Relaxed structures: Fm-3m Cu(100) on Pmn21 AgCu2PS4(010)

15 cells of Cu(100) on 2 of AgCu2PS4(010), with [011] along [100]; the film is strained by +0.1% and −2.6% in the plane and +1.6% along its normal. The learned potential PET-MAD placed the film on the substrate, for up to three pairs of terminations. DFT then relaxed up to 6 Å on each side of the interface, with the rest of the substrate held and the rest of the film rigid, and the same atoms of each slab alone.

The interface (Ag12Cu129P12S48), relaxed in r2SCAN+rVV10:
201
Lattice="0 7.5813 0 -12.296 0 0 0 0 43.2" pbc="T T F"
S -6.962 2.127 6.873
S -0.814 2.127 6.873
S -6.961 5.477 6.885
S -0.813 5.477 6.885
S -10.281 3.796 7.381
S -4.133 3.796 7.381
Cu -9.032 1.991 7.672
Cu -2.884 1.991 7.672
Cu -9.034 5.6 7.676
Cu -2.886 5.6 7.676
P -6.2 3.799 7.78
P -0.052 3.799 7.78
Ag -6.213 0.015 8.114
Ag -0.065 0.015 8.114
S -9.833 0.005 8.296
S -3.685 0.005 8.296
Ag -9.222 3.795 9.849
S -6.677 3.792 9.841
Ag -3.074 3.795 9.849
S -0.529 3.792 9.841
P -9.245 0.003 10.291
P -3.097 0.003 10.291
S -7.184 -0.001 10.485
S -1.036 -0.001 10.485
Cu -12.283 1.934 11.014
Cu -6.135 1.934 11.014
Cu -12.289 5.644 11.019
Cu -6.141 5.644 11.019
S -10.017 1.702 11.188
S -3.869 1.702 11.188
S -10.021 5.887 11.188
S -3.873 5.887 11.188
S -6.934 2.115 13.18
S -0.786 2.115 13.18
S -6.934 5.466 13.18
S -0.786 5.466 13.18
Cu -9.191 1.875 13.324
Cu -3.043 1.875 13.324
Cu -9.191 5.706 13.324
Cu -3.043 5.706 13.324
S -10.262 3.791 13.917
S -4.114 3.791 13.917
P -6.172 3.791 14.125
P -0.024 3.791 14.125
Ag -12.283 0 14.371
Ag -6.136 0 14.371
S -9.785 0 14.472
S -3.637 0 14.472
S -6.711 3.791 16.126
S -0.563 3.791 16.126
Ag -9.209 3.791 16.227
Ag -3.062 3.791 16.227
P -9.246 0 16.473
P -3.098 0 16.473
S -7.188 0 16.68
S -1.04 0 16.68
Cu -12.265 1.916 17.274
Cu -6.117 1.916 17.274
Cu -12.265 5.666 17.274
Cu -6.117 5.666 17.274
S -10.008 1.676 17.418
S -3.86 1.676 17.418
S -10.008 5.906 17.418
S -3.86 5.906 17.418
S -6.882 2.083 19.427
S -0.754 2.096 19.41
S -6.889 5.505 19.435
S -0.76 5.463 19.443
Cu -3.006 1.929 19.527
Cu -9.159 1.964 19.518
Cu -9.166 5.607 19.52
Cu -3.018 5.693 19.546
S -4.071 3.802 20.233
S -10.211 3.783 20.333
P -6.152 3.794 20.323
P -12.286 3.774 20.381
Ag -12.088 0.023 20.508
S -3.728 0.033 20.579
S -9.584 7.576 20.628
Ag -6.241 0.01 20.949
S -6.831 3.766 22.306
S -0.573 3.643 22.398
P -3.112 0.034 22.534
Ag -3.074 3.909 22.584
S -1.067 7.318 22.713
P -9.285 7.557 22.682
Ag -9.235 3.942 22.989
Cu -0.103 1.64 23.334
S -7.281 7.522 23.293
S -10.158 1.688 23.519
S -10.391 6.037 23.536
S -3.918 6.012 23.642
S -3.695 1.713 23.68
Cu -6.124 5.263 23.836
Cu -5.907 2.538 23.896
Cu -0.995 5.273 23.908
Cu -7.298 1.341 25.606
Cu -2.339 1.413 25.613
Cu -7.314 3.869 25.611
Cu -7.348 6.417 25.625
Cu -4.834 1.348 25.721
Cu -9.774 1.381 25.71
Cu -12.242 3.86 25.67
Cu -9.767 3.889 25.724
Cu -4.869 3.895 25.715
Cu -2.37 3.913 25.655
Cu -12.246 6.429 25.741
Cu -9.804 6.392 25.702
Cu -4.884 6.411 25.709
Cu -2.407 6.392 25.658
Cu -12.223 1.365 25.769
Cu -8.544 0.093 27.44
Cu -10.996 0.09 27.501
Cu -6.089 0.093 27.457
Cu -3.62 0.096 27.47
Cu -1.193 0.107 27.455
Cu -10.996 2.64 27.495
Cu -8.522 2.615 27.453
Cu -6.093 2.599 27.456
Cu -3.61 2.644 27.471
Cu -1.174 2.624 27.477
Cu -11.01 5.137 27.492
Cu -3.633 5.138 27.487
Cu -8.535 5.151 27.452
Cu -6.109 5.163 27.46
Cu -1.177 5.155 27.467
Cu -7.316 1.347 29.281
Cu -12.233 1.355 29.286
Cu -9.767 1.362 29.279
Cu -4.854 1.36 29.275
Cu -2.399 1.36 29.285
Cu -12.238 3.887 29.277
Cu -9.763 3.887 29.288
Cu -7.313 3.883 29.259
Cu -4.869 3.884 29.269
Cu -2.394 3.89 29.288
Cu -12.239 6.42 29.279
Cu -9.769 6.406 29.285
Cu -7.32 6.423 29.279
Cu -4.861 6.414 29.283
Cu -2.399 6.415 29.279
Cu -11.004 0.095 31.082
Cu -8.545 0.095 31.082
Cu -6.086 0.095 31.082
Cu -3.627 0.095 31.082
Cu -1.167 0.095 31.082
Cu -11.004 2.623 31.082
Cu -8.545 2.623 31.082
Cu -6.086 2.623 31.082
Cu -3.627 2.623 31.082
Cu -1.167 2.623 31.082
Cu -11.004 5.15 31.082
Cu -8.545 5.15 31.082
Cu -6.086 5.15 31.082
Cu -3.627 5.15 31.082
Cu -1.167 5.15 31.082
Cu -12.233 1.36 32.866
Cu -9.774 1.36 32.866
Cu -7.315 1.36 32.866
Cu -4.856 1.36 32.866
Cu -2.396 1.36 32.866
Cu -12.233 3.887 32.866
Cu -9.774 3.887 32.866
Cu -7.315 3.887 32.866
Cu -4.856 3.887 32.866
Cu -2.396 3.887 32.866
Cu -12.233 6.414 32.866
Cu -9.774 6.414 32.866
Cu -7.315 6.414 32.866
Cu -4.856 6.414 32.866
Cu -2.396 6.414 32.866
Cu -11.005 0.093 34.669
Cu -8.546 0.093 34.669
Cu -6.086 0.093 34.669
Cu -3.627 0.093 34.669
Cu -1.168 0.093 34.669
Cu -11.005 2.621 34.669
Cu -8.546 2.621 34.669
Cu -6.086 2.621 34.669
Cu -3.627 2.621 34.669
Cu -1.168 2.621 34.669
Cu -11.005 5.148 34.669
Cu -8.546 5.148 34.669
Cu -6.086 5.148 34.669
Cu -3.627 5.148 34.669
Cu -1.168 5.148 34.669
Cu -12.233 1.357 36.417
Cu -9.774 1.357 36.417
Cu -7.315 1.357 36.417
Cu -4.856 1.357 36.417
Cu -2.397 1.357 36.417
Cu -12.233 3.884 36.417
Cu -9.774 3.884 36.417
Cu -7.315 3.884 36.417
Cu -4.856 3.884 36.417
Cu -2.397 3.884 36.417
Cu -12.233 6.411 36.417
Cu -9.774 6.411 36.417
Cu -7.315 6.411 36.417
Cu -4.856 6.411 36.417
Cu -2.397 6.411 36.417

The strained slab of Fm-3m Cu(100) alone (Cu105), relaxed in r2SCAN+rVV10:
105
Lattice="0 7.5813 0 -12.296 0 0 0 0 24" pbc="T T F"
Cu -7.303 1.349 6.634
Cu -12.221 1.354 6.635
Cu -9.763 1.359 6.635
Cu -4.844 1.358 6.634
Cu -2.385 1.358 6.634
Cu -12.226 3.88 6.635
Cu -9.766 3.886 6.634
Cu -7.307 3.877 6.634
Cu -4.848 3.886 6.634
Cu -2.389 3.885 6.635
Cu -12.231 6.408 6.635
Cu -9.772 6.413 6.635
Cu -7.313 6.404 6.635
Cu -4.854 6.413 6.635
Cu -2.394 6.412 6.634
Cu -10.997 0.092 8.391
Cu -8.538 0.091 8.39
Cu -6.079 0.091 8.391
Cu -3.62 0.094 8.39
Cu -1.16 0.092 8.39
Cu -10.994 2.62 8.391
Cu -8.535 2.618 8.39
Cu -6.076 2.618 8.39
Cu -3.617 2.621 8.39
Cu -1.158 2.619 8.391
Cu -10.999 5.147 8.39
Cu -8.539 5.145 8.39
Cu -6.08 5.145 8.39
Cu -3.621 5.149 8.391
Cu -1.162 5.146 8.39
Cu -12.226 1.356 10.2
Cu -9.767 1.356 10.201
Cu -7.307 1.355 10.201
Cu -4.848 1.356 10.201
Cu -2.389 1.357 10.201
Cu -12.226 3.883 10.201
Cu -9.767 3.883 10.201
Cu -7.308 3.882 10.201
Cu -4.849 3.883 10.201
Cu -2.389 3.884 10.201
Cu -12.227 6.41 10.201
Cu -9.768 6.41 10.201
Cu -7.309 6.409 10.201
Cu -4.849 6.41 10.201
Cu -2.39 6.411 10.201
Cu -10.997 0.092 12.002
Cu -8.537 0.092 12.002
Cu -6.078 0.092 12.002
Cu -3.619 0.092 12.002
Cu -1.16 0.092 12.002
Cu -10.997 2.62 12.002
Cu -8.537 2.62 12.002
Cu -6.078 2.62 12.002
Cu -3.619 2.62 12.002
Cu -1.16 2.62 12.002
Cu -10.997 5.147 12.002
Cu -8.537 5.147 12.002
Cu -6.078 5.147 12.002
Cu -3.619 5.147 12.002
Cu -1.16 5.147 12.002
Cu -12.226 1.357 13.786
Cu -9.766 1.357 13.786
Cu -7.307 1.357 13.786
Cu -4.848 1.357 13.786
Cu -2.389 1.357 13.786
Cu -12.226 3.884 13.786
Cu -9.766 3.884 13.786
Cu -7.307 3.884 13.786
Cu -4.848 3.884 13.786
Cu -2.389 3.884 13.786
Cu -12.226 6.411 13.786
Cu -9.766 6.411 13.786
Cu -7.307 6.411 13.786
Cu -4.848 6.411 13.786
Cu -2.389 6.411 13.786
Cu -10.997 0.09 15.589
Cu -8.538 0.09 15.589
Cu -6.079 0.09 15.589
Cu -3.62 0.09 15.589
Cu -1.16 0.09 15.589
Cu -10.997 2.618 15.589
Cu -8.538 2.618 15.589
Cu -6.079 2.618 15.589
Cu -3.62 2.618 15.589
Cu -1.16 2.618 15.589
Cu -10.997 5.145 15.589
Cu -8.538 5.145 15.589
Cu -6.079 5.145 15.589
Cu -3.62 5.145 15.589
Cu -1.16 5.145 15.589
Cu -12.226 1.354 17.337
Cu -9.766 1.354 17.337
Cu -7.307 1.354 17.337
Cu -4.848 1.354 17.337
Cu -2.389 1.354 17.337
Cu -12.226 3.881 17.337
Cu -9.766 3.881 17.337
Cu -7.307 3.881 17.337
Cu -4.848 3.881 17.337
Cu -2.389 3.881 17.337
Cu -12.226 6.408 17.337
Cu -9.766 6.408 17.337
Cu -7.307 6.408 17.337
Cu -4.848 6.408 17.337
Cu -2.389 6.408 17.337
